Relaxed point defects in Ge9Ca15O32 (P1)

Each is one defect in a periodic cell, named by the atoms that it adds and removes. Nearby atoms may have rearranged, and its site needn't be the most stable one. Unless it was free, the lattice is the bulk crystal's, which may come from another functional.

One Ge vacancy (Ca30Ge17O64), relaxed in r2SCAN:
111
Lattice="10.5285 -0.0009 -0.0015 -0.001 11.4186 -0.0119 10.5255 11.4035 13.4751" pbc="T T T"
Ca 2.603 5.683 0.01
Ca 7.926 5.745 -0.005
Ge 5.264 11.423 -0.004
O 6.416 1.582 0.121
O 1.687 2.044 0.262
O 6.373 7.506 0.32
O 1.17 7.555 0.313
O 6.459 10.84 1.404
O 4.115 12.263 1.381
Ge 2.272 12.398 1.484
Ca 10.517 3.077 1.582
O 1.625 10.796 1.625
Ge 7.378 12.447 1.571
Ca 5.096 3.18 1.656
O 6.379 5.101 1.679
O 11.608 5.157 1.69
O 3.867 6.709 1.699
Ge 5.611 6.716 1.706
O 9.142 6.777 1.698
Ge 10.889 6.789 1.695
Ca 7.872 8.844 1.681
Ca 2.676 8.864 1.736
O 9.072 12.51 1.679
O 6.583 13.203 2.947
O 12.135 13.168 2.957
O 6.38 7.497 3.097
O 11.662 7.552 3.097
Ca 10.504 11.323 3.13
Ca 5.146 11.344 3.329
Ca 7.908 5.655 3.357
Ca 13.123 5.674 3.385
O 9.401 3.796 3.65
O 8.976 9.541 3.616
O 4.099 3.811 3.656
O 3.752 9.487 3.713
O 6.634 4.605 5.042
O 9.412 6.202 5.046
Ge 8.258 10.343 5.023
O 11.746 10.339 5.026
O 6.503 10.383 4.993
O 9.04 11.939 4.988
O 14.26 11.911 5.04
Ca 7.856 13.893 4.976
Ca 13.083 13.887 5.006
Ge 4.886 4.581 5.052
Ge 10.154 4.576 5.051
O 11.902 4.609 5.075
O 4.143 6.204 5.057
Ca 5.291 8.204 5.073
Ca 10.538 8.22 5.061
Ge 13.488 10.295 5.081
O 9.009 9.569 6.428
O 9.374 15.235 6.437
O 14.641 15.234 6.434
O 14.274 9.564 6.491
Ca 7.894 5.704 6.735
Ca 10.527 11.416 6.739
Ca 15.791 11.416 6.739
Ca 13.16 17.128 6.744
O 6.413 7.598 7.045
O 11.68 7.597 7.042
O 6.78 13.269 6.988
O 12.045 13.264 7.051
O 6.794 10.921 8.439
Ge 7.566 12.537 8.398
Ca 10.516 14.612 8.418
Ca 15.763 14.628 8.405
O 11.642 16.63 8.433
O 16.911 16.628 8.422
O 9.152 18.223 8.404
O 14.42 18.227 8.437
Ge 10.9 18.256 8.428
Ge 16.169 18.251 8.427
Ca 7.971 8.945 8.473
Ca 13.198 8.939 8.503
O 12.014 10.894 8.491
O 14.551 12.449 8.486
O 9.308 12.493 8.453
Ge 12.796 12.49 8.456
O 17.302 13.345 9.766
O 11.654 19.036 9.829
O 16.955 19.021 9.822
O 12.078 13.291 9.863
Ca 7.932 17.159 10.094
Ca 13.146 17.178 10.122
Ca 15.908 11.488 10.15
Ca 10.55 11.509 10.349
O 9.393 15.281 10.382
O 14.674 15.335 10.382
O 14.471 9.629 10.532
O 8.918 9.664 10.522
Ca 18.378 13.968 11.743
O 11.981 10.321 11.8
Ca 13.182 13.987 11.798
Ge 10.165 16.044 11.784
O 11.912 16.055 11.781
Ge 15.443 16.116 11.773
O 17.187 16.123 11.78
O 9.446 17.675 11.789
O 14.675 17.731 11.8
Ca 15.958 19.652 11.823
Ge 13.676 10.384 11.908
O 19.428 12.036 11.853
Ca 10.537 19.755 11.897
Ge 18.782 10.433 11.995
O 16.939 10.568 12.099
O 14.594 11.991 12.075
O 14.681 15.326 13.159
O 19.885 15.277 13.166
O 19.367 20.788 13.217
O 14.637 21.249 13.358
